Relaxed structures: ErAs on Ga2AsP(001)

The contact is strained to fit the semiconductor's face, in one or more orientations, and the learned potential PET-MAD chose the terminations. DFT then relaxed each cell, with the semiconductor's middle held.

A periodic cell with two interfaces (As40Er16Ga43P20), relaxed in r2SCAN:
119
Lattice="7.8608 0 0 0 7.8615 0 1.965 -1.9645 42.53" pbc="T T T"
As 3.93 1.965 1.39
As 7.861 1.965 1.39
As 3.93 5.896 1.39
As 7.861 5.896 1.39
Ga 1.965 1.965 2.83
Ga 5.896 1.965 2.83
Ga 1.965 5.896 2.83
Ga 5.896 5.896 2.83
P 1.965 0 4.172
P 5.896 0 4.172
P 1.965 3.931 4.172
P 5.896 3.931 4.172
Ga 3.93 0 5.513
Ga 7.861 0 5.513
Ga 3.93 3.931 5.513
Ga 7.861 3.931 5.513
As 3.923 1.965 6.96
As 7.867 1.966 6.96
As 3.936 5.896 6.96
As 7.853 5.896 6.96
Ga 1.964 1.966 8.422
Ga 5.895 1.966 8.39
Ga 1.964 5.897 8.391
Ga 5.895 5.897 8.421
P 1.964 -0.016 9.755
P 5.894 0.018 9.755
P 1.964 3.948 9.755
P 5.894 3.914 9.755
Ga 3.929 0.002 11.117
Ga 7.859 0.002 11.117
Ga 3.929 3.931 11.117
Ga 7.859 3.932 11.117
As 3.627 1.967 12.588
As 8.158 1.967 12.588
As 4.228 5.898 12.587
As 7.557 5.898 12.587
Ga 5.893 1.966 13.303
Ga 1.962 5.897 13.3
As 1.962 -0.061 15.444
As 1.963 3.998 15.445
As 5.893 0.068 15.458
As 5.893 3.87 15.457
Er 3.869 1.969 15.576
Er 7.917 1.969 15.575
Er 3.988 5.9 15.571
Er 7.798 5.9 15.572
Er 1.963 -0.017 18.437
As 3.903 1.969 18.445
As 7.885 1.969 18.444
Er 1.964 3.955 18.438
As 3.957 5.9 18.44
As 7.83 5.899 18.44
Er 5.894 0.026 18.462
Er 5.894 3.911 18.462
As 1.964 -0.011 21.298
As 1.965 3.946 21.298
As 5.895 0.025 21.365
Er 3.918 1.968 21.392
Er 7.871 1.968 21.391
As 5.895 3.91 21.365
Er 3.945 5.899 21.38
Er 7.845 5.899 21.38
Er 1.965 -0.079 24.194
Er 1.965 4.012 24.194
As 3.87 1.966 24.309
As 7.922 1.967 24.309
As 3.969 5.897 24.254
As 7.823 5.897 24.254
Er 5.896 0.006 24.353
Er 5.896 3.927 24.352
Ga 1.971 1.966 26.417
As 1.966 -0.28 27.181
As 5.897 0.705 27.222
As 5.897 3.223 27.223
As 1.967 4.211 27.182
Ga 3.948 0.083 28.627
Ga 7.846 0.083 28.627
Ga 3.949 3.846 28.627
Ga 7.846 3.846 28.627
P 3.991 5.895 29.902
P 7.801 5.895 29.902
P 3.878 1.964 30.077
P 7.915 1.965 30.077
Ga 1.966 5.896 31.221
Ga 5.897 1.965 31.345
Ga 5.897 5.896 31.323
Ga 1.966 1.965 31.443
As 1.965 -0.054 32.779
As 5.896 -0.009 32.782
As 5.896 3.939 32.781
As 1.965 3.985 32.779
Ga 3.931 -0.013 34.223
Ga 7.861 -0.013 34.224
Ga 3.931 3.945 34.224
Ga 7.861 3.944 34.224
P 3.926 1.966 35.564
P 7.865 1.966 35.564
P 3.934 5.896 35.584
P 7.857 5.896 35.584
Ga 1.965 1.966 36.92
Ga 5.895 1.966 36.92
Ga 1.965 5.897 36.92
Ga 5.895 5.897 36.92
As 1.965 0.001 38.359
As 5.895 0.001 38.359
As 1.965 3.932 38.359
As 5.895 3.932 38.359
Ga 3.93 0.001 39.799
Ga 7.861 0.001 39.799
Ga 3.93 3.932 39.799
Ga 7.861 3.932 39.799
P 3.93 1.966 41.14
P 7.861 1.966 41.14
P 3.93 5.897 41.14
P 7.861 5.897 41.14
Ga 1.965 1.966 42.482
Ga 5.895 1.966 42.482
Ga 1.965 5.897 42.482
Ga 5.895 5.897 42.482

A periodic cell with two interfaces (As58Er24Ga64P30), relaxed in r2SCAN:
176
Lattice="0 7.8615 0 -11.7912 0 0 -0.5657 1.5876 42.3409" pbc="T T T"
As -11.791 1.965 1.39
As -7.861 1.965 1.39
As -3.93 1.965 1.39
As -11.791 5.896 1.39
As -7.861 5.896 1.39
As -3.93 5.896 1.39
Ga -9.826 1.965 2.83
Ga -5.896 1.965 2.83
Ga -1.965 1.965 2.83
Ga -9.826 5.896 2.83
Ga -5.896 5.896 2.83
Ga -1.965 5.896 2.83
P -9.826 3.931 4.172
P -5.896 3.931 4.172
P -1.965 3.931 4.172
P -9.826 7.862 4.172
P -5.896 7.862 4.172
P -1.965 7.862 4.172
Ga -11.791 3.931 5.513
Ga -7.861 3.931 5.513
Ga -3.93 3.931 5.513
Ga -11.791 7.861 5.513
Ga -7.861 7.862 5.513
Ga -3.93 7.862 5.513
As -3.909 1.966 6.938
As -3.909 5.897 6.938
As -11.796 1.964 6.983
As -7.871 1.967 6.971
As -11.796 5.895 6.983
As -7.871 5.898 6.971
Ga -9.833 1.888 8.434
Ga -5.866 2.017 8.357
Ga -1.982 1.994 8.426
Ga -9.833 5.819 8.434
Ga -5.866 5.947 8.357
Ga -1.982 5.925 8.426
P -5.815 3.995 9.688
P -5.815 7.926 9.688
P -9.815 3.834 9.806
P -2.01 3.969 9.795
P -9.815 7.764 9.806
P -2.01 7.9 9.795
Ga -7.744 3.785 11.02
Ga -7.744 7.715 11.021
Ga -11.833 3.781 11.1
Ga -11.833 7.712 11.1
Ga -3.949 4.201 11.221
Ga -3.949 8.132 11.221
As -7.629 1.787 12.492
As -7.629 5.717 12.492
As -0.278 1.775 12.607
As -0.279 5.706 12.607
As -4.356 2.406 12.756
As -4.355 6.336 12.756
Ga -9.796 1.7 13.476
Ga -9.796 5.631 13.476
Er -6.361 3.521 14.595
Er -6.361 7.451 14.595
As -3.367 3.45 14.744
As -3.367 7.381 14.744
Er -0.537 3.601 14.867
Er -0.537 7.532 14.867
As -9.41 3.647 14.952
As -9.41 7.578 14.952
As -6.465 1.588 16.667
As -6.465 5.519 16.667
Er -3.532 1.498 16.81
Er -3.532 5.429 16.81
As -0.576 1.612 16.868
As -0.576 5.542 16.868
Er -9.433 1.637 16.985
Er -9.433 5.568 16.985
Er -6.447 3.547 18.818
Er -6.447 7.477 18.818
As -3.516 3.503 18.855
As -3.516 7.434 18.855
As -9.417 3.583 18.961
Er -0.589 3.561 18.974
As -9.417 7.513 18.961
Er -0.589 7.492 18.974
As -6.462 1.583 20.843
As -6.462 5.514 20.843
Er -9.421 1.602 21.02
Er -3.516 1.561 20.959
As -0.576 1.59 21.019
Er -9.421 5.533 21.02
Er -3.516 5.491 20.959
As -0.576 5.521 21.019
Er -6.461 3.548 22.925
Er -6.461 7.479 22.925
As -3.488 3.536 22.989
As -9.445 3.561 23.031
As -9.445 7.491 23.031
As -3.488 7.467 22.989
Er -0.575 3.552 23.111
Er -0.575 7.483 23.111
As -6.465 1.583 24.906
As -6.465 5.513 24.906
Er -9.233 1.591 25.096
Er -3.7 1.575 25.067
Er -9.233 5.522 25.096
Er -3.7 5.506 25.067
As -0.574 1.586 25.28
As -0.574 5.517 25.28
Ga -0.567 3.552 26.848
Ga -0.567 7.483 26.848
As -4.399 3.542 26.981
As -8.514 3.555 26.994
As -8.514 7.486 26.994
As -4.399 7.473 26.981
Ga -6.454 3.551 28.335
Ga -6.454 7.481 28.335
Ga -2.541 3.55 28.509
Ga -10.382 3.55 28.51
Ga -10.382 7.481 28.51
Ga -2.541 7.48 28.509
P -6.457 1.585 29.717
P -6.457 5.516 29.717
P -10.449 1.585 29.845
P -2.473 1.584 29.844
P -10.449 5.516 29.845
P -2.473 5.515 29.844
Ga -8.406 1.585 31.098
Ga -4.512 1.586 31.102
Ga -8.406 5.516 31.098
Ga -4.512 5.517 31.102
Ga -0.565 1.585 31.229
Ga -0.565 5.516 31.229
As -8.422 3.551 32.567
As -4.499 3.551 32.569
As -8.422 7.482 32.567
As -4.499 7.482 32.569
As -0.565 3.551 32.655
As -0.565 7.481 32.655
Ga -10.371 3.551 34.042
Ga -6.461 3.552 34.017
Ga -2.55 3.552 34.044
Ga -10.371 7.482 34.042
Ga -6.461 7.483 34.017
Ga -2.55 7.482 34.044
P -10.381 1.586 35.393
P -6.461 1.587 35.38
P -2.541 1.587 35.394
P -10.381 5.517 35.393
P -6.461 5.517 35.38
P -2.541 5.517 35.394
Ga -8.427 1.588 36.731
Ga -4.496 1.588 36.731
Ga -0.566 1.588 36.731
Ga -8.427 5.518 36.731
Ga -4.496 5.518 36.731
Ga -0.566 5.518 36.731
As -8.427 3.553 38.17
As -4.496 3.553 38.17
As -0.566 3.553 38.17
As -8.427 7.484 38.17
As -4.496 7.484 38.17
As -0.566 7.484 38.17
Ga -10.392 3.553 39.61
Ga -6.461 3.553 39.61
Ga -2.531 3.553 39.61
Ga -10.392 7.484 39.61
Ga -6.461 7.484 39.61
Ga -2.531 7.484 39.61
P -10.392 1.588 40.951
P -6.461 1.588 40.951
P -2.531 1.588 40.951
P -10.392 5.518 40.951
P -6.461 5.518 40.951
P -2.531 5.518 40.951
Ga -8.427 1.588 42.292
Ga -4.496 1.588 42.292
Ga -0.566 1.588 42.292
Ga -8.427 5.518 42.292
Ga -4.496 5.518 42.292
Ga -0.566 5.518 42.292

A periodic cell with two interfaces (As50Er25Ga48P20), relaxed in r2SCAN:
143
Lattice="-7.8608 3.9307 0 -3.9304 -7.8615 0 -1.962 -1.9562 41.1229" pbc="T T T"
As -7.861 -5.896 1.39
As -3.93 -5.896 1.39
As -7.861 -1.965 1.39
As -3.93 -1.965 1.39
As -7.861 1.965 1.39
Ga -5.896 -5.896 2.83
Ga -9.826 -1.965 2.83
Ga -5.896 -1.965 2.83
Ga -1.965 -1.965 2.83
Ga -5.896 1.965 2.83
P -9.826 -3.931 4.172
P -5.896 -3.931 4.172
P -9.826 0 4.172
P -5.896 0 4.172
P -1.965 0 4.172
Ga -11.791 -3.931 5.513
Ga -7.861 -3.931 5.513
Ga -3.93 -3.931 5.513
Ga -7.861 0 5.513
Ga -3.93 0 5.513
As -3.939 -5.893 6.945
As -3.923 -1.968 6.945
As -7.845 -5.889 6.96
As -7.861 -1.965 6.964
As -7.878 1.958 6.96
Ga -5.878 -5.903 8.421
Ga -5.877 -1.988 8.389
Ga -1.984 -1.956 8.421
Ga -9.846 -1.94 8.389
Ga -5.896 1.967 8.373
P -9.921 -3.915 9.697
P -5.802 -0.013 9.697
P -5.893 -3.942 9.765
P -9.83 0.014 9.764
P -1.966 0.001 9.795
Ga -7.963 -3.988 10.976
Ga -7.76 0.061 10.975
Ga -11.822 -3.983 11.178
Ga -3.931 -3.929 11.16
Ga -3.901 0.056 11.177
As -7.862 -1.963 12.288
As -8.103 -5.818 12.559
As -7.62 1.891 12.559
As -4.027 -5.913 12.694
As -3.836 -1.943 12.692
Ga -5.992 -2.437 13.747
Ga -9.731 -1.487 13.748
Ga -6.156 -5.089 13.785
Ga -9.568 1.165 13.785
Er -9.827 -5.891 14.963
As -9.425 -3.125 15.815
As -6.298 -0.795 15.813
As -7.099 -6.26 15.97
As -8.624 2.341 15.969
Er -4.32 -6.652 16.118
Er -3.542 -1.197 16.118
As -3.931 -3.925 16.273
Er -6.675 -3.539 16.39
Er -9.047 -0.38 16.39
As -4.331 -6.693 18.984
Er -7.097 -6.272 19.046
As -9.825 -5.89 18.979
As -3.528 -1.156 18.984
Er -8.623 2.354 19.045
Er -3.93 -3.925 19.102
As -6.702 -3.513 19.144
Er -9.456 -3.166 19.094
Er -6.264 -0.752 19.094
As -9.018 -0.405 19.143
Er -4.326 -6.681 21.911
Er -3.531 -1.169 21.91
As -7.072 -6.278 21.952
Er -9.824 -5.89 21.966
As -3.929 -3.925 21.964
Er -6.684 -3.528 22.019
As -9.437 -3.137 21.979
As -6.281 -0.782 21.979
Er -9.034 -0.391 22.019
As -8.646 2.359 21.952
As -4.34 -6.697 24.778
Er -7.101 -6.26 24.832
Er -3.929 -3.925 24.82
As -3.517 -1.153 24.778
Er -8.617 2.34 24.832
As -9.824 -5.89 24.947
As -6.697 -3.523 24.938
Er -9.442 -3.162 24.878
Er -6.276 -0.757 24.878
As -9.022 -0.396 24.938
Er -4.315 -6.67 27.529
Er -3.542 -1.181 27.529
As -3.929 -3.925 27.647
Er -6.656 -3.536 27.799
Er -9.062 -0.384 27.8
As -9.454 -3.162 27.946
As -6.264 -0.758 27.946
As -7.059 -6.292 28.1
As -12.589 -5.49 28.1
Er -9.824 -5.891 28.949
Ga -10.629 -2.216 30.128
Ga -5.09 -1.703 30.128
Ga -5.421 -5.983 30.167
Ga -2.436 -1.866 30.167
As -5.909 -3.828 31.225
As -9.808 -0.091 31.225
As -9.894 -4.162 31.35
As -5.823 0.243 31.35
As -5.893 -7.855 31.621
Ga -7.909 -3.881 32.736
Ga -7.807 -0.035 32.735
Ga -3.928 -3.924 32.766
Ga -7.921 -7.762 32.928
Ga -11.725 -4.016 32.928
P -7.858 -1.958 34.133
P -11.796 -5.979 34.197
P -3.919 -5.89 34.157
P -7.849 -5.798 34.197
P -3.935 -1.956 34.157
Ga -9.823 -5.887 35.513
Ga -5.892 -5.887 35.513
Ga -9.823 -1.956 35.513
Ga -5.892 -1.956 35.513
Ga -1.962 -1.956 35.513
As -5.892 -7.852 36.952
As -9.823 -3.922 36.952
As -5.892 -3.922 36.952
As -9.823 0.009 36.952
As -5.892 0.009 36.952
Ga -7.858 -7.852 38.392
Ga -11.788 -3.922 38.392
Ga -7.858 -3.922 38.392
Ga -3.927 -3.922 38.392
Ga -7.858 0.009 38.392
P -11.788 -5.887 39.733
P -7.858 -5.887 39.733
P -3.927 -5.887 39.733
P -7.858 -1.956 39.733
P -3.927 -1.956 39.733
Ga -9.823 -5.887 41.074
Ga -5.892 -5.887 41.074
Ga -9.823 -1.956 41.074
Ga -5.892 -1.956 41.074
Ga -1.962 -1.956 41.074

A periodic cell with two interfaces (As57Er27Ga51P25), relaxed in r2SCAN:
160
Lattice="3.9304 3.9307 0 -11.7912 11.7922 0 -0.8092 -1.6398 39.1143" pbc="T T T"
As 0 1.965 1.39
As -3.93 5.896 1.39
As 0 5.896 1.39
As -7.861 9.827 1.39
As -3.93 9.827 1.39
As -7.861 13.758 1.39
Ga -1.965 1.965 2.83
Ga 1.965 1.965 2.83
Ga -5.896 5.896 2.83
Ga -1.965 5.896 2.83
Ga -9.826 9.827 2.83
Ga -5.896 9.827 2.83
P -1.965 3.931 4.172
P 1.965 3.931 4.172
P -5.896 7.861 4.172
P -1.965 7.861 4.172
P -9.826 11.792 4.172
P -5.896 11.792 4.172
Ga 0 0 5.513
Ga -3.93 3.931 5.513
Ga 0 3.931 5.513
Ga -7.861 7.862 5.513
Ga -3.93 7.861 5.513
Ga -7.861 11.792 5.513
As 0.001 1.962 6.92
As -0.038 5.907 6.937
As -7.861 13.74 6.942
As -3.955 5.905 6.975
As -7.82 9.819 6.977
As -3.933 9.831 7.007
Ga -1.978 2.003 8.305
Ga 1.95 1.935 8.354
Ga -1.99 5.928 8.408
Ga -9.816 9.751 8.353
Ga -5.894 5.907 8.473
Ga -5.884 9.831 8.501
P 1.915 3.962 9.592
P -1.951 3.923 9.684
P -9.886 11.707 9.671
P -1.918 7.85 9.82
P -5.882 7.861 9.881
P -5.918 11.844 9.85
Ga -0.108 -0.133 10.934
Ga -0.007 4.038 11.001
Ga -3.818 3.784 11.122
Ga -7.996 11.749 11.088
Ga -3.854 8.054 11.21
Ga -7.862 7.878 11.268
As 0.542 1.913 12.242
As -8.738 13.837 12.485
As -3.923 5.8 12.568
As 0.379 5.777 12.572
As -4.192 9.89 12.766
As -7.545 9.995 12.76
As -5.994 5.749 13.898
As -9.357 10.456 14.396
Er 1.685 3.925 14.45
Er -7.267 12.355 14.546
As -0.199 1.881 14.552
P -3.16 4.927 14.616
Er -1.324 6.929 14.57
Er -1.756 3.408 16.468
As 0.239 5.347 16.494
As -5.792 11.07 16.53
Er -10.581 12.093 16.485
As -8.64 14.083 16.463
Er -4.738 6.201 16.576
Er -7.818 9.163 16.572
As -2.8 8.164 16.671
As -0.291 1.829 18.459
Er 1.676 3.792 18.496
As -3.239 4.761 18.537
As -6.27 7.696 18.497
Er -4.286 9.643 18.509
As -9.181 10.628 18.549
Er -7.209 12.584 18.541
Er -1.284 6.74 18.563
Er -1.782 3.302 20.559
As 0.191 5.257 20.587
Er -4.751 6.229 20.577
As -2.784 8.194 20.62
Er -7.697 9.137 20.589
As -5.738 11.11 20.611
Er -10.644 12.13 20.557
As -8.677 14.094 20.575
As -0.325 1.842 22.561
Er 1.645 3.803 22.576
As -3.263 4.782 22.566
Er -1.302 6.753 22.618
As -6.223 7.662 22.58
Er -4.255 9.623 22.623
As -9.169 10.611 22.568
Er -7.204 12.576 22.583
Er -10.642 12.121 24.528
Er -1.799 3.399 24.619
Er -7.693 9.051 24.63
As -8.677 14.086 24.649
As 0.222 5.325 24.695
Er -4.741 6.221 24.668
As -5.781 11.053 24.704
As -2.776 8.187 24.763
As -0.195 1.901 26.385
As -9.304 10.552 26.39
Er 1.747 3.86 26.6
As -3.181 4.843 26.625
As -6.302 7.601 26.626
Er -7.31 12.52 26.602
Er -1.211 6.756 26.749
Er -4.342 9.62 26.751
Ga -4.741 6.221 28.141
Ga -0.721 2.31 28.659
Ga -8.761 10.132 28.659
As -0.727 4.587 29.264
As -8.751 7.855 29.265
As -0.928 0.064 29.381
As -4.889 4.112 29.359
As -4.591 8.33 29.359
As -8.55 12.377 29.384
Ga -2.802 4.312 30.697
Ga -6.678 8.131 30.698
Ga -10.636 12.117 30.77
Ga 1.11 4.286 30.894
Ga -2.775 8.187 30.935
Ga -6.657 12.087 30.895
P -2.762 2.356 32.148
P -6.717 10.086 32.148
P 1.13 2.276 32.165
P -2.785 6.192 32.183
P -6.694 6.25 32.183
P -10.609 10.167 32.165
Ga -0.809 2.291 33.505
Ga -4.74 6.222 33.505
Ga -0.809 6.222 33.505
Ga -8.67 10.152 33.505
Ga -4.74 10.152 33.505
Ga -8.67 14.083 33.505
As -0.809 0.326 34.943
As -4.74 4.256 34.943
As -0.809 4.256 34.943
As -8.67 8.187 34.943
As -4.74 8.187 34.943
As -8.67 12.118 34.943
Ga -2.774 4.256 36.383
Ga 1.156 4.256 36.383
Ga -6.705 8.187 36.383
Ga -2.774 8.187 36.383
Ga -10.635 12.118 36.383
Ga -6.705 12.118 36.383
P -2.774 2.291 37.725
P 1.156 2.291 37.725
P -6.705 6.222 37.725
P -2.774 6.222 37.725
P -10.635 10.152 37.725
P -6.705 10.152 37.725
Ga -0.809 2.291 39.066
Ga 3.121 2.291 39.066
Ga -4.74 6.222 39.066
Ga -0.809 6.222 39.066
Ga -8.67 10.152 39.066
Ga -4.74 10.152 39.066
